Relaxed structures from a DFT study of these cases:
- a C dangling bond (backed by three Si) with added H near the interface of SiO2 on the polar faces of 4H-SiC (model 3)
- a C dangling bond (backed by three Si) near the interface of SiO2 on the polar faces of 4H-SiC (model 3)

They can include metastable forms and reference structures, such as a clean host or a free molecule. Learned potentials proposed many of the starting structures, and made any amorphous part.

A periodic cell (C91H7O62Si119, charge -1), relaxed in r2SCAN:
279
Lattice="11.0972 0 0 -0.4268 11.089 0 -0.2774 0.1456 26.3739" pbc="T T T"
C 4.126 4.501 0.59
C 3.272 7.484 0.581
C 0.034 0.052 0.743
C 8.028 0.789 0.671
C 5.029 1.527 0.695
C 10.128 3.012 0.727
C 7.138 3.769 0.674
C 1.15 5.223 0.741
C 6.309 6.715 0.742
C 5.51 9.64 0.669
C 1.96 2.187 0.751
C 9.291 5.969 0.79
C 0.332 8.174 0.787
C 8.501 8.977 0.817
C 2.415 10.41 0.836
Si 3.722 2.764 1.222
Si 2.87 5.742 1.247
Si 9.766 1.263 1.266
Si 6.736 2.038 1.301
Si 0.724 3.5 1.329
Si 8.844 4.249 1.313
Si 5.871 5.052 1.258
Si 7.961 7.184 1.295
Si 5.061 7.896 1.261
Si 4.196 10.877 1.268
Si -0.117 6.457 1.359
Si 2.034 8.653 1.363
Si 10.218 9.439 1.394
Si 7.168 10.178 1.361
Si 1.625 0.544 1.613
C 9.727 1.276 3.197
C 6.725 2.021 3.196
C 3.721 2.762 3.158
C 0.745 3.499 3.226
C 8.853 4.237 3.213
C 5.856 4.971 3.189
C 2.885 5.73 3.169
C -0.098 6.46 3.248
C 8.024 7.219 3.225
C 5 7.949 3.197
C 7.162 10.162 3.238
C 4.167 10.889 3.192
C 2.037 8.667 3.256
C 10.174 9.425 3.277
C 1.612 0.543 3.405
Si 6.299 0.297 3.837
Si 8.436 2.511 3.826
Si 5.437 3.263 3.807
Si 2.46 4.004 3.815
Si 10.561 4.738 3.85
Si 7.568 5.482 3.819
Si 4.591 6.218 3.812
Si 6.719 8.422 3.831
Si 3.745 9.165 3.85
Si 3.345 1.049 3.872
Si 0.309 1.793 3.896
Si 1.611 6.943 3.858
Si 9.717 7.693 3.867
Si 0.765 9.884 3.933
Si 8.875 10.65 3.861
C 6.3 0.293 5.739
C 8.436 2.511 5.733
C 5.441 3.252 5.719
C 2.462 4 5.728
C 7.577 5.474 5.73
C 4.586 6.215 5.725
C 6.721 8.427 5.739
C 3.328 1.045 5.767
C 0.32 1.787 5.782
C 10.572 4.739 5.752
C 1.612 6.95 5.76
C 9.722 7.695 5.769
C 3.736 9.175 5.757
C 0.76 9.901 5.813
C 8.868 10.646 5.761
Si 6.722 2.021 6.343
Si 8.861 4.244 6.348
Si 5.865 4.983 6.338
Si 1.611 0.552 6.395
Si 9.711 1.283 6.376
Si 3.742 2.773 6.361
Si 0.758 3.515 6.376
Si 2.89 5.721 6.365
Si -0.095 6.465 6.38
Si 8.007 7.199 6.357
Si 5.013 7.935 6.36
Si 2.041 8.669 6.402
Si 10.143 9.413 6.404
Si 7.155 10.145 6.361
Si 4.17 10.893 6.376
C 6.721 2.018 8.233
C 8.872 4.247 8.238
C 5.863 4.984 8.235
C 1.605 0.553 8.297
C 9.716 1.279 8.258
C 3.733 2.771 8.251
C 0.762 3.513 8.273
C 2.883 5.723 8.265
C -0.09 6.473 8.279
C 8.014 7.202 8.251
C 5.01 7.932 8.259
C 2.035 8.674 8.299
C 10.145 9.419 8.303
C 7.157 10.14 8.258
C 4.163 10.892 8.265
Si 7.156 3.753 8.832
Si 10.989 0.057 8.927
Si 8.008 0.781 8.859
Si 5.004 1.536 8.868
Si 2.041 2.282 8.914
Si 10.146 3.003 8.871
Si 4.154 4.489 8.883
Si 1.181 5.238 8.909
Si 9.299 5.978 8.877
Si 6.308 6.711 8.864
Si 3.307 7.437 8.917
Si 0.329 8.195 8.942
Si 8.443 8.914 8.916
Si 5.445 9.656 8.881
Si 2.458 10.401 8.913
C 8.002 0.769 10.737
C 7.16 3.754 10.701
C 6.316 6.714 10.748
C -0.115 0.065 10.844
C 4.994 1.535 10.758
C 2.043 2.288 10.829
C 10.147 2.993 10.756
C 4.145 4.49 10.783
C 1.175 5.242 10.815
C 9.317 5.983 10.769
C 3.298 7.433 10.834
C 8.454 8.905 10.837
C 5.442 9.65 10.771
C 2.454 10.406 10.813
C 0.335 8.21 10.869
Si 6.721 2.022 11.284
Si 8.879 4.246 11.311
Si 5.874 4.985 11.308
Si 1.605 0.559 11.44
Si 9.666 1.293 11.426
Si 0.738 3.516 11.413
Si 8.022 7.159 11.436
Si 5.023 7.919 11.391
Si 7.153 10.138 11.389
Si 4.17 10.892 11.391
Si 3.759 2.78 11.466
Si 2.871 5.702 11.474
Si -0.087 6.479 11.464
Si 2.049 8.697 11.492
Si 10.148 9.438 11.515
C 6.715 2.002 13.097
C 8.905 4.258 13.136
C 5.856 4.991 13.127
C 1.606 0.592 13.326
C 0.708 3.522 13.297
C 5.028 7.887 13.269
C 7.139 10.115 13.267
C 4.19 10.888 13.278
C 9.612 1.303 13.357
C 2.865 5.681 13.441
C -0.063 6.491 13.39
C 8.027 7.115 13.369
C 2.08 8.726 13.433
C 3.791 2.786 13.452
C 10.154 9.464 13.485
Si 6.323 0.338 13.776
Si 0.239 1.798 13.846
Si 6.739 8.357 13.849
Si 3.36 1.029 13.92
Si 8.283 2.658 13.863
Si 5.647 3.305 13.894
Si 10.512 4.763 13.891
Si 7.536 5.27 13.886
Si 4.633 6.145 13.866
Si 2.388 3.919 14.046
Si 1.651 7 14.04
Si 9.715 7.687 14.021
Si 3.854 9.166 13.966
Si 8.777 10.666 14.003
Si 0.806 9.997 14.072
C 7.164 3.733 15.114
O 6.444 0.56 15.395
O 3.424 0.85 15.545
O 0.092 1.866 15.46
O 10.207 4.826 15.523
O 4.854 5.949 15.479
H 9.701 7.654 15.505
O 6.702 8.259 15.477
O 4.223 9.15 15.602
O 8.455 10.684 15.641
O 2.049 3.64 15.683
O 1.776 7.2 15.68
O 1.015 10.246 15.72
H 7.169 3.727 16.2
Si 1.014 2.648 16.527
Si 5.545 8.751 16.5
Si 7.107 11.109 16.46
Si 2.403 0.169 16.599
Si 10.51 4.881 17.109
Si 4.712 6.049 17.076
Si 1.865 6.754 17.234
O 1.706 1.447 17.344
O 6.296 9.956 17.287
O 7.911 1.205 17.472
O 0 3.426 17.52
O 0.591 5.868 17.502
O 3.178 5.866 17.493
O 5.205 7.538 17.514
O 5.52 4.865 17.794
O 2.736 10.529 17.809
O 9.321 5.492 18.029
O 1.832 7.85 18.421
Si 7.608 1.672 18.97
O 7.05 3.188 19.008
Si 5.732 4.104 19.204
O 10.512 7.643 19.424
Si 2.595 10.525 19.425
Si 9.633 6.261 19.456
O 4.477 3.165 19.608
O 6.528 0.69 19.691
Si 0.914 8.217 19.723
O 9.001 1.611 19.791
O 1.164 9.831 19.826
O 3.845 9.608 19.915
O 8.183 6.662 20.025
O 3.076 0.935 20.053
O 5.975 5.22 20.342
O 10.443 5.158 20.344
O 5.895 7.871 20.525
Si 3.848 2.185 20.752
Si 6.778 6.546 20.809
Si 4.784 8.931 21.051
O 1.359 7.631 21.171
Si 6.277 0.609 21.308
Si 9.054 1.698 21.403
O 5.023 1.554 21.672
O 2.912 3.063 21.719
O 9.413 3.199 21.832
Si 10.366 4.5 21.823
O 5.58 10.167 21.751
O 10.121 0.66 22.01
O 7.598 1.251 21.984
O 3.812 8.124 22.043
O 2.773 5.704 22.095
Si 2.461 7.283 22.316
O 7.107 6.361 22.382
O 0.695 4.131 22.458
Si 2.301 4.251 22.632
O 9.657 5.603 22.741
O 8.759 9.625 23.255
Si 8.27 5.989 23.44
Si 9.494 11.055 23.454
O 1.994 7.633 23.857
O -0.13 11.036 24.114
O 2.741 4.154 24.196
O 8.666 7.274 24.31
O 6.442 8.642 24.431
Si 8.045 8.734 24.415
O 9.009 0.836 24.454
O 7.848 4.847 24.465
O 5.313 4.181 24.585
O 7.105 2.424 24.675
O 4.023 6.404 24.701
O 3.953 9.115 24.681
O 5.943 11.102 24.67
Si 3.938 4.837 25.101
Si 3.163 7.737 25.055
Si 7.573 0.99 25.194
Si 6.775 3.895 25.2
Si 5.391 9.652 25.187
Si 0.821 0.396 25.566
O 1.36 1.97 25.701
O 8.509 9.445 25.782
O 1.743 10.551 25.783
H 4.764 1.657 25.97
H 9.881 3.184 26.002
H 0.816 5.361 26.016
H 9.05 6.118 26.075
H 0.053 8.327 26.062

A periodic cell (C91H7O62Si119, charge +1), relaxed in r2SCAN:
279
Lattice="11.0972 0 0 -0.4268 11.089 0 -0.2774 0.1456 26.3739" pbc="T T T"
C 4.114 4.493 0.59
C 3.265 7.484 0.578
C 0.034 0.055 0.733
C 8.031 0.787 0.656
C 5.026 1.525 0.679
C 1.951 2.183 0.727
C 10.124 3.013 0.71
C 7.134 3.762 0.654
C 1.151 5.221 0.725
C 5.503 9.652 0.672
C 9.296 5.963 0.771
C 0.327 8.174 0.775
C 8.508 8.991 0.801
C 2.409 10.412 0.826
C 6.291 6.712 1.016
Si 3.706 2.744 1.216
Si 9.77 1.264 1.26
Si 6.735 2.02 1.29
Si 0.722 3.497 1.318
Si 8.846 4.24 1.306
Si 5.829 4.935 1.278
Si 2.86 5.739 1.255
Si 8.062 7.216 1.325
Si 4.965 7.975 1.297
Si 4.178 10.891 1.272
Si -0.102 6.458 1.351
Si 2.018 8.663 1.362
Si 10.231 9.453 1.395
Si 7.169 10.188 1.359
Si 1.619 0.545 1.604
C 3.717 2.761 3.147
C 9.727 1.277 3.186
C 6.725 2.02 3.18
C 0.744 3.499 3.212
C 8.852 4.237 3.198
C 5.86 4.99 3.195
C 2.882 5.731 3.165
C -0.098 6.46 3.234
C 8.01 7.216 3.233
C 5.007 7.943 3.215
C 2.034 8.668 3.249
C 7.164 10.163 3.228
C 4.163 10.893 3.186
C 10.175 9.429 3.271
C 1.61 0.546 3.395
Si 6.297 0.298 3.839
Si 8.438 2.508 3.825
Si 5.429 3.238 3.805
Si 2.453 4.001 3.817
Si 10.565 4.736 3.849
Si 7.582 5.469 3.832
Si 4.572 6.215 3.83
Si 6.722 8.442 3.849
Si 3.337 1.05 3.877
Si 0.308 1.795 3.896
Si 1.608 6.946 3.863
Si 9.741 7.703 3.87
Si 3.726 9.184 3.858
Si 0.764 9.891 3.938
Si 8.878 10.656 3.865
C 6.299 0.296 5.73
C 8.435 2.513 5.722
C 5.44 3.259 5.704
C 2.459 4.002 5.72
C 10.57 4.74 5.741
C 7.576 5.477 5.725
C 4.584 6.217 5.723
C 6.72 8.429 5.738
C 3.327 1.047 5.761
C 0.318 1.789 5.774
C 1.608 6.952 5.753
C 9.716 7.696 5.759
C 3.737 9.175 5.752
C 0.759 9.903 5.808
C 8.867 10.649 5.755
Si 6.726 2.022 6.343
Si 5.864 4.984 6.345
Si 1.608 0.555 6.402
Si 9.712 1.286 6.379
Si 3.735 2.776 6.363
Si 0.755 3.514 6.38
Si 8.865 4.242 6.352
Si 2.881 5.72 6.373
Si -0.097 6.462 6.384
Si 8.008 7.201 6.367
Si 5.011 7.939 6.37
Si 2.035 8.67 6.408
Si 10.141 9.42 6.409
Si 7.156 10.153 6.369
Si 4.17 10.899 6.38
C 6.717 2.021 8.222
C 3.732 2.775 8.243
C 8.869 4.25 8.23
C 5.861 4.987 8.228
C 8.011 7.204 8.246
C 1.603 0.556 8.292
C 9.713 1.282 8.252
C 0.759 3.515 8.266
C 2.881 5.725 8.26
C -0.093 6.477 8.271
C 5.008 7.934 8.255
C 2.033 8.676 8.294
C 10.142 9.42 8.296
C 7.154 10.142 8.252
C 4.16 10.893 8.259
Si 7.154 3.754 8.833
Si 10.987 0.059 8.931
Si 8.006 0.783 8.861
Si 5.001 1.538 8.871
Si 2.038 2.284 8.918
Si 10.145 3.004 8.874
Si 4.15 4.49 8.887
Si 1.178 5.24 8.913
Si 9.298 5.98 8.881
Si 6.306 6.713 8.869
Si 3.304 7.44 8.923
Si 0.327 8.198 8.947
Si 8.441 8.917 8.921
Si 5.442 9.659 8.885
Si 2.455 10.403 8.918
C 7.997 0.773 10.731
C 7.156 3.758 10.694
C 6.312 6.718 10.745
C 10.978 0.068 10.839
C 4.989 1.538 10.752
C 2.04 2.292 10.824
C 10.143 2.996 10.75
C 4.141 4.493 10.778
C 1.171 5.246 10.81
C 9.313 5.987 10.764
C 3.294 7.437 10.83
C 8.45 8.908 10.832
C 5.437 9.653 10.767
C 2.45 10.41 10.809
C 0.331 8.213 10.864
Si 6.716 2.025 11.286
Si 8.874 4.25 11.313
Si 5.869 4.988 11.311
Si 1.601 0.564 11.444
Si 9.661 1.297 11.43
Si 0.734 3.52 11.415
Si 8.018 7.163 11.441
Si 5.018 7.922 11.396
Si 7.148 10.141 11.391
Si 4.166 10.895 11.395
Si 3.755 2.783 11.472
Si 2.867 5.706 11.48
Si -0.091 6.483 11.469
Si 2.044 8.702 11.497
Si 10.144 9.441 11.52
C 6.71 2.005 13.094
C 8.9 4.261 13.132
C 5.852 4.994 13.125
C 1.601 0.597 13.324
C 0.703 3.526 13.293
C 5.023 7.888 13.267
C 7.135 10.117 13.263
C 4.185 10.891 13.275
C 9.608 1.306 13.352
C 3.787 2.789 13.449
C 2.861 5.684 13.436
C -0.067 6.495 13.386
C 8.023 7.118 13.366
C 2.076 8.73 13.429
C 10.15 9.468 13.481
Si 6.317 0.34 13.777
Si 0.234 1.803 13.848
Si 3.356 1.032 13.923
Si 8.278 2.662 13.864
Si 5.642 3.308 13.895
Si 10.507 4.767 13.891
Si 7.532 5.273 13.887
Si 4.628 6.146 13.871
Si 6.734 8.36 13.852
Si 2.383 3.922 14.047
Si 1.648 7.004 14.041
Si 9.711 7.691 14.023
Si 3.849 9.169 13.969
Si 8.772 10.668 14.004
Si 0.803 10.001 14.074
C 7.158 3.736 15.113
O 6.439 0.562 15.391
O 3.419 0.852 15.544
O 0.085 1.874 15.459
O 10.198 4.831 15.518
O 4.853 5.941 15.48
H 9.697 7.659 15.505
O 6.695 8.259 15.476
O 4.218 9.153 15.6
O 8.45 10.683 15.636
O 2.044 3.644 15.678
O 1.779 7.206 15.675
O 1.012 10.251 15.718
H 7.164 3.73 16.198
Si 1.008 2.654 16.529
Si 5.538 8.752 16.502
Si 7.101 11.109 16.458
Si 2.397 0.174 16.602
Si 10.504 4.889 17.105
Si 4.706 6.046 17.079
Si 1.865 6.756 17.23
O 1.701 1.453 17.343
O 6.29 9.958 17.285
O 7.905 1.211 17.461
O -0.002 3.438 17.518
O 0.578 5.886 17.493
O 3.17 5.859 17.487
O 5.194 7.538 17.512
O 5.515 4.868 17.808
O 2.727 10.535 17.815
O 9.313 5.499 18.025
O 1.84 7.852 18.419
Si 7.609 1.67 18.96
O 7.048 3.182 19.017
Si 5.734 4.104 19.214
Si 9.632 6.27 19.445
O 10.52 7.645 19.431
Si 2.592 10.532 19.43
O 4.477 3.173 19.638
O 6.541 0.679 19.69
Si 0.922 8.216 19.718
O 9.009 1.602 19.775
O 1.172 9.825 19.846
O 3.85 9.621 19.918
O 8.19 6.679 20.027
O 3.077 0.937 20.071
O 10.428 5.163 20.344
O 5.993 5.215 20.358
O 5.889 7.872 20.501
Si 3.863 2.175 20.769
Si 6.78 6.557 20.791
Si 4.794 8.938 21.036
O 1.376 7.609 21.166
Si 6.296 0.597 21.302
Si 9.072 1.676 21.38
O 5.045 1.54 21.682
O 2.94 3.037 21.774
O 9.453 3.164 21.835
Si 10.371 4.486 21.807
O 5.602 10.155 21.76
O 10.135 0.628 21.991
O 7.624 1.229 21.986
O 2.842 5.692 22.078
O 3.833 8.135 22.052
Si 2.496 7.265 22.281
O 0.714 4.164 22.437
O 7.107 6.408 22.38
Si 2.314 4.259 22.614
O 9.642 5.549 22.763
O 8.707 9.629 23.258
Si 8.263 5.995 23.418
Si 9.498 11.037 23.431
O 2.047 7.559 23.856
O -0.13 10.983 24.107
O 2.705 4.222 24.209
O 8.696 7.265 24.309
Si 8.064 8.716 24.427
O 9.051 0.828 24.464
O 7.771 4.91 24.489
O 5.276 4.109 24.595
O 6.463 8.557 24.605
O 7.141 2.415 24.652
O 3.967 9.116 24.681
O 5.994 11.068 24.652
O 4.144 6.418 24.793
Si 3.192 7.726 25.035
Si 3.931 4.83 25.092
Si 7.608 0.981 25.171
Si 6.761 3.868 25.167
Si 5.396 9.657 25.191
Si 0.818 0.383 25.544
O 1.358 1.96 25.685
O 8.57 9.426 25.788
O 1.746 10.545 25.778
H 4.754 1.65 25.954
H 9.88 3.182 25.985
H 0.825 5.362 26
H 9.057 6.13 26.056
H 0.051 8.335 26.051

A periodic cell (C91H7O62Si119, charge -1), relaxed in HSE06:
279
Lattice="11.0972 0 0 -0.4268 11.089 0 -0.2774 0.1456 26.3739" pbc="T T T"
C 4.118 4.497 0.608
C 3.271 7.482 0.595
C 8.027 0.788 0.689
C 5.025 1.526 0.715
C 10.126 3.012 0.747
C 7.132 3.769 0.692
C 5.507 9.639 0.69
C 0.033 0.053 0.762
C 1.955 2.184 0.764
C 1.147 5.222 0.761
C 9.287 5.97 0.806
C 6.305 6.714 0.764
C 0.331 8.173 0.805
C 8.502 8.973 0.828
C 2.409 10.411 0.842
Si 3.717 2.761 1.242
Si 9.764 1.264 1.285
Si 6.733 2.037 1.318
Si 0.722 3.499 1.349
Si 8.84 4.249 1.329
Si 5.865 5.051 1.275
Si 2.867 5.742 1.264
Si 7.957 7.184 1.318
Si 5.058 7.895 1.279
Si 4.191 10.876 1.286
Si -0.12 6.456 1.377
Si 2.033 8.653 1.377
Si 10.216 9.438 1.412
Si 7.168 10.175 1.375
Si 1.624 0.543 1.631
C 9.725 1.275 3.211
C 6.723 2.02 3.21
C 3.718 2.761 3.173
C 0.744 3.499 3.242
C 8.85 4.237 3.226
C 5.852 4.969 3.202
C 2.883 5.731 3.182
C 8.022 7.218 3.241
C 4.996 7.949 3.211
C 4.164 10.888 3.205
C -0.1 6.46 3.262
C 2.036 8.667 3.267
C 10.173 9.426 3.292
C 7.161 10.16 3.25
C 1.611 0.543 3.422
Si 6.297 0.296 3.846
Si 8.434 2.511 3.837
Si 5.435 3.261 3.818
Si 2.458 4.004 3.827
Si 7.565 5.482 3.828
Si 4.589 6.218 3.822
Si 6.716 8.421 3.841
Si 3.344 1.049 3.884
Si 0.307 1.793 3.908
Si 10.559 4.738 3.861
Si 1.61 6.943 3.868
Si 9.715 7.693 3.878
Si 3.743 9.166 3.861
Si 0.764 9.883 3.944
Si 8.873 10.649 3.872
C 6.298 0.292 5.745
C 8.435 2.511 5.74
C 5.44 3.252 5.726
C 2.461 4 5.735
C 7.576 5.474 5.736
C 4.585 6.216 5.731
C 6.719 8.427 5.745
C 3.327 1.045 5.775
C 0.318 1.788 5.79
C 10.571 4.74 5.759
C 1.611 6.951 5.766
C 9.721 7.696 5.776
C 3.735 9.176 5.764
C 0.759 9.9 5.822
C 8.867 10.646 5.769
Si 6.72 2.02 6.345
Si 5.864 4.983 6.34
Si 1.61 0.552 6.399
Si 9.71 1.283 6.379
Si 3.741 2.773 6.365
Si 0.757 3.515 6.38
Si 8.86 4.244 6.351
Si 2.889 5.722 6.369
Si -0.095 6.466 6.384
Si 8.006 7.199 6.359
Si 5.012 7.935 6.363
Si 2.04 8.669 6.406
Si 10.142 9.413 6.409
Si 7.154 10.145 6.364
Si 4.169 10.893 6.38
C 6.721 2.017 8.233
C 8.872 4.247 8.238
C 5.862 4.984 8.234
C 8.014 7.202 8.25
C 1.605 0.554 8.298
C 9.716 1.279 8.258
C 3.733 2.772 8.251
C 0.762 3.513 8.274
C 2.883 5.724 8.265
C -0.089 6.475 8.279
C 5.009 7.933 8.259
C 2.034 8.674 8.3
C 10.145 9.419 8.304
C 7.157 10.139 8.258
C 4.162 10.892 8.266
Si 7.156 3.753 8.827
Si 10.989 0.057 8.925
Si 8.008 0.781 8.855
Si 5.003 1.536 8.865
Si 2.041 2.283 8.913
Si 10.146 3.003 8.867
Si 4.152 4.489 8.881
Si 1.181 5.239 8.907
Si 9.299 5.979 8.873
Si 6.308 6.712 8.859
Si 3.307 7.438 8.916
Si 0.329 8.195 8.941
Si 8.443 8.914 8.914
Si 5.445 9.656 8.878
Si 2.458 10.401 8.912
C 8.003 0.769 10.729
C 10.149 2.992 10.748
C 7.162 3.755 10.692
C 6.318 6.716 10.739
C -0.115 0.066 10.838
C 4.993 1.536 10.751
C 2.045 2.29 10.824
C 4.144 4.49 10.776
C 1.176 5.243 10.809
C 9.319 5.984 10.76
C 3.298 7.434 10.829
C 8.455 8.905 10.83
C 5.442 9.65 10.765
C 2.455 10.407 10.809
C 0.336 8.211 10.864
Si 6.721 2.022 11.269
Si 8.881 4.248 11.297
Si 5.874 4.986 11.292
Si 1.606 0.561 11.431
Si 9.666 1.294 11.418
Si 0.738 3.518 11.402
Si 8.023 7.158 11.425
Si 5.024 7.919 11.38
Si 7.154 10.139 11.377
Si 4.172 10.893 11.383
Si 3.761 2.78 11.46
Si 2.871 5.704 11.468
Si -0.086 6.48 11.456
Si 2.05 8.698 11.486
Si 10.149 9.439 11.507
C 6.716 2.001 13.079
C 8.909 4.26 13.12
C 5.856 4.992 13.108
C 1.607 0.596 13.315
C 9.61 1.307 13.345
C 0.709 3.526 13.284
C 5.03 7.885 13.255
C 7.141 10.114 13.253
C 4.193 10.889 13.269
C 3.797 2.788 13.442
C 2.865 5.682 13.43
C -0.06 6.494 13.377
C 8.028 7.109 13.352
C 2.084 8.729 13.423
C 10.156 9.467 13.47
Si 6.328 0.339 13.762
Si 0.239 1.803 13.829
Si 8.282 2.661 13.842
Si 6.743 8.355 13.828
Si 3.362 1.03 13.908
Si 5.651 3.307 13.871
Si 10.513 4.767 13.879
Si 7.537 5.268 13.862
Si 4.634 6.143 13.851
Si 2.389 3.919 14.029
Si 1.652 7.004 14.03
Si 9.715 7.689 14.002
Si 3.86 9.166 13.952
Si 8.779 10.667 13.986
Si 0.809 10.001 14.058
C 7.163 3.735 15.085
O 6.459 0.564 15.378
O 0.09 1.875 15.441
O 3.422 0.848 15.531
O 10.207 4.839 15.511
O 4.859 5.939 15.461
H 9.695 7.66 15.485
O 6.714 8.252 15.453
O 4.238 9.144 15.583
O 8.461 10.682 15.621
O 2.049 3.639 15.661
O 1.772 7.208 15.668
O 1.014 10.254 15.704
H 7.166 3.73 16.169
Si 7.116 11.104 16.441
Si 1.012 2.655 16.504
Si 5.56 8.742 16.474
Si 2.397 0.176 16.584
Si 10.516 4.891 17.095
Si 4.717 6.046 17.056
Si 1.867 6.766 17.221
O 1.702 1.456 17.32
O 6.307 9.948 17.259
O 7.918 1.19 17.463
O 0.003 3.436 17.497
O 0.6 5.872 17.487
O 3.183 5.886 17.474
O 5.225 7.53 17.486
O 5.509 4.856 17.781
O 2.718 10.542 17.804
O 9.336 5.502 18.024
O 1.829 7.852 18.416
Si 7.611 1.661 18.956
O 7.045 3.173 18.982
Si 5.737 4.099 19.189
O 10.521 7.647 19.427
Si 2.589 10.535 19.419
Si 9.634 6.273 19.451
O 4.481 3.172 19.613
O 6.531 0.686 19.678
Si 0.921 8.22 19.723
O 9 1.596 19.782
O 1.166 9.832 19.825
O 3.84 9.619 19.909
O 3.07 0.945 20.047
O 8.182 6.692 19.998
O 6.002 5.219 20.316
O 10.418 5.174 20.358
O 5.883 7.865 20.514
Si 3.848 2.188 20.749
Si 6.784 6.552 20.788
Si 4.782 8.934 21.038
O 1.37 7.636 21.17
Si 6.279 0.607 21.291
Si 9.057 1.681 21.392
O 5.022 1.544 21.657
O 2.925 3.069 21.725
O 5.588 10.166 21.73
O 9.439 3.176 21.812
Si 10.365 4.491 21.824
O 10.108 0.639 22.017
O 7.595 1.254 21.966
O 3.813 8.136 22.036
O 2.779 5.711 22.1
Si 2.469 7.289 22.317
O 0.705 4.138 22.438
O 7.123 6.362 22.355
Si 2.307 4.258 22.63
O 9.647 5.555 22.774
O 8.785 9.613 23.284
Si 8.256 5.981 23.439
Si 9.494 11.053 23.471
O 2.014 7.633 23.861
O -0.131 11.066 24.131
O 2.73 4.161 24.197
O 8.662 7.264 24.303
Si 8.057 8.726 24.435
O 8.995 0.818 24.466
O 7.794 4.867 24.473
O 6.456 8.657 24.454
O 5.287 4.141 24.613
O 7.121 2.428 24.695
O 4.025 6.39 24.721
O 3.966 9.103 24.7
O 5.932 11.107 24.7
Si 3.925 4.825 25.118
Si 3.173 7.728 25.067
Si 7.568 0.989 25.214
Si 6.758 3.89 25.218
Si 5.396 9.651 25.211
Si 0.819 0.406 25.587
O 1.36 1.975 25.736
O 8.521 9.414 25.81
O 1.738 10.563 25.808
H 4.76 1.655 25.991
H 9.88 3.183 26.024
H 0.812 5.358 26.037
H 9.04 6.125 26.091
H 0.05 8.326 26.082
